V2Fe (I4/mmm)

V2Fe was built from V2Ru (I4/mmm; itself a constructed crystal) by replacing Ru by Fe.

How was it computed?
r2SCAN: meta-GGA DFT (our DFT code), gave the structure
PBEsol: plane-wave DFT (our DFT code), relaxed for itself
PET-OMat-S: machine-learned potential, relaxed for itself
LDA: plane-wave DFT (VASP), relaxed for itself

Computing times, on virtual CPUs of a shared AMD EPYC server
Method | k-points | One run
r2SCAN (our DFT code) | 13×13×13 | 75 s on 1 CPU
PBEsol (our DFT code) | 13×13×13 | 43 s on 1 CPU
LDA (VASP) | 13×13×13 | not given
r2SCAN+SOC (VASP) | 13×13×13 | not given
rMS-RPBEl (VASP) | 13×13×13 | not given
r2SCAN (our DFT code, second run) | 13×13×13 | 41 s on 1 CPU
PET-OMat-S | n/a | under 1 s on 1 CPU
One run is the wall time to compute the 3-atom cell from scratch, at fixed geometry with those k-points, plus any analysis of its bands, orbitals and charges, which differs between methods.

r2SCAN tends to overstate a metal's moments. The density of states is a broadened average over interpolated bands, and can be 20% or more from the value at the Fermi level itself. Bulk V2Fe was computed with parallel spins. At its relaxed geometry under PBEsol, one antiparallel start ends within 15 meV per magnetic atom, so the true order is left open. That test may not hold for r2SCAN, which finds much larger moments.

Where are the atoms?
{"space_group": "I4/mmm (No. 139)", "abc_angstrom": [2.916, 2.916, 8.878], "angles": [90, 90, 90], "sites": [["V", "4e", 0, 0, 0.3369], ["Fe", "2a", 0, 0, 0]]}

What does the calculation predict?
Property | r2SCAN | PBEsol | PET-OMat-S | LDA
Formation energy (eV/atom) | n/a | −0.178 | −0.152 | −0.224
Spin moment per atom (μB) | n/a | 0.07 | n/a | 0.04
Volume per atom (Å³) | n/a | 11.83 | 12.31 | 11.49
Bulk modulus (GPa) | n/a | 231 | 198 | n/a
Density of states at E_F (states/eV per atom) | n/a | 0.99 | n/a | 1.10
Shear modulus (GPa) | n/a | 86 | 78 | n/a

All-electron PBEsol in the program Elk has no result, as it failed a test of convergence. The hybrid HSE12s in our DFT code has no result, as its electronic state failed the program's own checks.

What is known of its stability?
At 0 K, PBEsol finds no imaginary vibration at the zone centre.